Relaxed structures: P63/mmc Li3As(0001) on P63/mmc WSe2(0001)

4 cells of Li3As(0001) on 7 of WSe2(0001), with [1-210] along [5-4-10]; the film is strained by +0.4% and +0.4% in the plane and +0.1% along its normal. The learned potential PET-MAD placed the film on the substrate, for up to three pairs of terminations. DFT then relaxed up to 6 Å on each side of the interface, with the rest of the substrate held and the rest of the film rigid, and the same atoms of each slab alone.

The interface (24 As, 72 Li, 56 Se and 28 W atoms), relaxed in r2SCAN+rVV10:
180
Lattice="-1.6497 8.5719 0 -6.5986 -5.7146 0 0 0 60.48" pbc="T T F"
Se -6.592 -1.912 6.55
Se -3.293 -1.912 6.55
Se -4.942 0.946 6.55
Se -1.643 0.946 6.55
Se -6.592 3.803 6.55
Se -3.293 3.803 6.55
Se -1.643 6.66 6.55
W -6.595 -3.817 8.214
W -4.945 -0.959 8.214
W -1.646 -0.959 8.214
W -6.595 1.898 8.214
W -3.296 1.898 8.214
W -4.945 4.755 8.214
W -1.646 4.755 8.214
Se -6.595 -1.912 9.874
Se -3.296 -1.912 9.874
Se -4.945 0.945 9.874
Se -1.646 0.945 9.874
Se -6.595 3.803 9.874
Se -3.296 3.803 9.874
Se -1.646 6.66 9.874
Se -6.599 -3.81 13.19
Se -4.949 -0.952 13.19
Se -1.65 -0.952 13.19
Se -6.599 1.905 13.19
Se -3.299 1.905 13.19
Se -4.949 4.762 13.19
Se -1.65 4.762 13.19
W -6.599 -1.905 14.856
W -3.299 -1.905 14.856
W -4.949 0.952 14.856
W -1.65 0.952 14.856
W -6.599 3.81 14.856
W -3.299 3.81 14.856
W -1.65 6.667 14.856
Se -6.599 -3.81 16.523
Se -4.949 -0.952 16.523
Se -1.65 -0.952 16.523
Se -6.599 1.905 16.523
Se -3.299 1.905 16.523
Se -4.949 4.762 16.523
Se -1.65 4.762 16.523
Se -6.599 -1.905 19.732
Se -3.299 -1.905 19.732
Se -4.949 0.952 19.732
Se -1.65 0.952 19.732
Se -6.599 3.81 19.732
Se -3.299 3.81 19.732
Se -1.65 6.667 19.732
W -6.599 -3.81 21.398
W -4.949 -0.952 21.398
W -1.65 -0.952 21.398
W -6.599 1.905 21.398
W -3.299 1.905 21.398
W -4.949 4.762 21.398
W -1.65 4.762 21.398
Se -6.599 -1.905 23.064
Se -3.299 -1.905 23.064
Se -4.949 0.952 23.064
Se -1.65 0.952 23.064
Se -6.599 3.81 23.064
Se -3.299 3.81 23.064
Se -1.65 6.667 23.064
Se -6.639 -3.801 26.309
Se -4.99 -0.948 26.305
Se -1.688 -0.941 26.304
Se -6.64 1.916 26.311
Se -3.346 1.916 26.303
Se -4.994 4.771 26.31
Se -1.692 4.772 26.321
W -6.633 -1.903 27.98
W -3.337 -1.894 27.972
W -4.99 0.955 27.971
W -1.697 0.965 27.969
W -6.642 3.82 27.982
W -3.353 3.813 27.978
W -1.691 6.686 27.98
Se -4.985 -0.948 29.645
Se -1.692 -0.935 29.643
Se -3.348 1.912 29.643
Se -1.693 4.771 29.631
Se -6.643 -3.803 29.655
Se -6.637 1.916 29.653
Se -4.995 4.773 29.656
Li -4.271 -2.374 32.178
Li -0.979 0.491 32.18
Li -5.129 1.905 32.18
Li -1.798 4.77 32.246
Li -6.748 -2.848 33.447
As -5.933 -0.459 33.396
As -2.621 2.393 33.395
As -6.752 3.82 33.392
Li -4.28 4.287 33.436
As -3.459 6.672 33.395
Li -3.456 0.009 33.473
Li -7.586 1.439 33.454
Li -4.278 -2.385 34.713
Li -0.973 0.489 34.713
Li -5.112 1.921 34.713
Li -1.807 4.768 34.737
Li -5.926 -0.464 36.015
Li -2.628 2.388 36.016
Li -6.754 3.82 36.016
Li -3.458 6.677 36.016
Li -6.755 -2.849 37.308
As -4.28 -2.373 37.308
Li -3.455 0.008 37.308
As -0.981 0.484 37.308
Li -7.58 1.437 37.308
As -5.105 1.913 37.308
Li -4.28 4.294 37.308
As -1.806 4.77 37.308
Li -5.93 -0.468 38.594
Li -2.631 2.389 38.594
Li -6.755 3.818 38.594
Li -3.455 6.675 38.594
Li -4.28 -2.373 39.901
Li -0.981 0.484 39.901
Li -5.105 1.913 39.901
Li -1.806 4.77 39.901
Li -6.755 -2.849 41.187
As -5.93 -0.468 41.187
Li -3.455 0.008 41.187
Li -7.58 1.437 41.187
As -2.631 2.389 41.187
As -6.755 3.818 41.187
Li -4.28 4.294 41.187
As -3.455 6.675 41.187
Li -4.28 -2.373 42.473
Li -0.981 0.484 42.473
Li -5.105 1.913 42.473
Li -1.806 4.77 42.473
Li -5.93 -0.468 43.78
Li -2.631 2.389 43.78
Li -6.755 3.818 43.78
Li -3.455 6.675 43.78
Li -6.755 -2.849 45.066
As -4.28 -2.373 45.066
Li -3.455 0.008 45.066
As -0.981 0.484 45.066
Li -7.58 1.437 45.066
As -5.105 1.913 45.066
Li -4.28 4.294 45.066
As -1.806 4.77 45.066
Li -5.93 -0.468 46.353
Li -2.631 2.389 46.353
Li -6.755 3.818 46.353
Li -3.455 6.675 46.353
Li -4.28 -2.373 47.659
Li -0.981 0.484 47.659
Li -5.105 1.913 47.659
Li -1.806 4.77 47.659
Li -6.755 -2.849 48.946
As -5.93 -0.468 48.946
Li -3.455 0.008 48.946
Li -7.58 1.437 48.946
As -2.631 2.389 48.946
As -6.755 3.818 48.946
Li -4.28 4.294 48.946
As -3.455 6.675 48.946
Li -4.282 -2.376 50.226
Li -0.983 0.481 50.226
Li -5.107 1.91 50.226
Li -1.807 4.767 50.226
Li -5.929 -0.473 51.484
Li -2.63 2.384 51.484
Li -6.754 3.813 51.484
Li -3.454 6.67 51.484
Li -6.754 -2.851 52.714
Li -3.455 0.007 52.714
Li -7.579 1.435 52.714
Li -4.279 4.293 52.714
As -4.278 -2.373 52.832
As -0.979 0.484 52.832
As -5.103 1.913 52.832
As -1.804 4.77 52.832
Li -5.929 -0.469 53.974
Li -2.63 2.388 53.974
Li -6.754 3.817 53.974
Li -3.454 6.674 53.974

The strained slab of P63/mmc Li3As(0001) alone (24 As and 72 Li atoms), relaxed in r2SCAN+rVV10:
96
Lattice="-1.6497 8.5719 0 -6.5986 -5.7146 0 0 0 35.84" pbc="T T F"
Li -4.282 -2.377 7.072
Li -0.983 0.481 7.072
Li -5.107 1.909 7.072
Li -1.808 4.767 7.072
As -5.928 -0.471 8.215
As -2.629 2.386 8.215
As -6.753 3.815 8.215
As -3.454 6.672 8.215
Li -6.755 -2.852 8.332
Li -3.456 0.005 8.332
Li -7.58 1.434 8.332
Li -4.281 4.291 8.332
Li -4.28 -2.376 9.563
Li -0.981 0.481 9.563
Li -5.105 1.91 9.563
Li -1.806 4.767 9.563
Li -5.93 -0.469 10.822
Li -2.63 2.388 10.822
Li -6.755 3.817 10.822
Li -3.455 6.674 10.822
Li -6.755 -2.85 12.102
As -4.28 -2.373 12.102
Li -3.455 0.008 12.102
As -0.981 0.484 12.102
Li -7.58 1.436 12.102
As -5.105 1.912 12.102
Li -4.28 4.293 12.102
As -1.806 4.77 12.102
Li -5.93 -0.469 13.388
Li -2.631 2.389 13.388
Li -6.755 3.817 13.388
Li -3.455 6.675 13.388
Li -4.28 -2.373 14.695
Li -0.981 0.484 14.695
Li -5.105 1.912 14.695
Li -1.806 4.77 14.695
Li -6.755 -2.85 15.981
As -5.93 -0.469 15.981
Li -3.455 0.008 15.981
Li -7.58 1.436 15.981
As -2.631 2.389 15.981
As -6.755 3.817 15.981
Li -4.28 4.293 15.981
As -3.455 6.675 15.981
Li -4.28 -2.373 17.267
Li -0.981 0.484 17.267
Li -5.105 1.912 17.267
Li -1.806 4.77 17.267
Li -5.93 -0.469 18.574
Li -2.631 2.389 18.574
Li -6.755 3.817 18.574
Li -3.455 6.675 18.574
Li -6.755 -2.85 19.86
As -4.28 -2.373 19.86
Li -3.455 0.008 19.86
As -0.981 0.484 19.86
Li -7.58 1.436 19.86
As -5.105 1.912 19.86
Li -4.28 4.293 19.86
As -1.806 4.77 19.86
Li -5.93 -0.469 21.146
Li -2.631 2.389 21.146
Li -6.755 3.817 21.146
Li -3.455 6.675 21.146
Li -4.28 -2.373 22.453
Li -0.981 0.484 22.453
Li -5.105 1.912 22.453
Li -1.806 4.77 22.453
Li -6.755 -2.85 23.739
As -5.93 -0.469 23.739
Li -3.455 0.008 23.739
Li -7.58 1.436 23.739
As -2.631 2.389 23.739
As -6.755 3.817 23.739
Li -4.28 4.293 23.739
As -3.455 6.675 23.739
Li -4.282 -2.377 25.02
Li -0.983 0.48 25.02
Li -5.107 1.909 25.02
Li -1.807 4.766 25.02
Li -5.929 -0.474 26.277
Li -2.63 2.384 26.277
Li -6.754 3.812 26.277
Li -3.454 6.669 26.277
Li -6.754 -2.851 27.508
Li -3.455 0.006 27.508
Li -7.579 1.435 27.508
Li -4.28 4.292 27.508
As -4.278 -2.374 27.626
As -0.979 0.484 27.626
As -5.103 1.912 27.626
As -1.804 4.77 27.626
Li -5.929 -0.47 28.767
Li -2.63 2.388 28.767
Li -6.754 3.816 28.767
Li -3.454 6.674 28.767
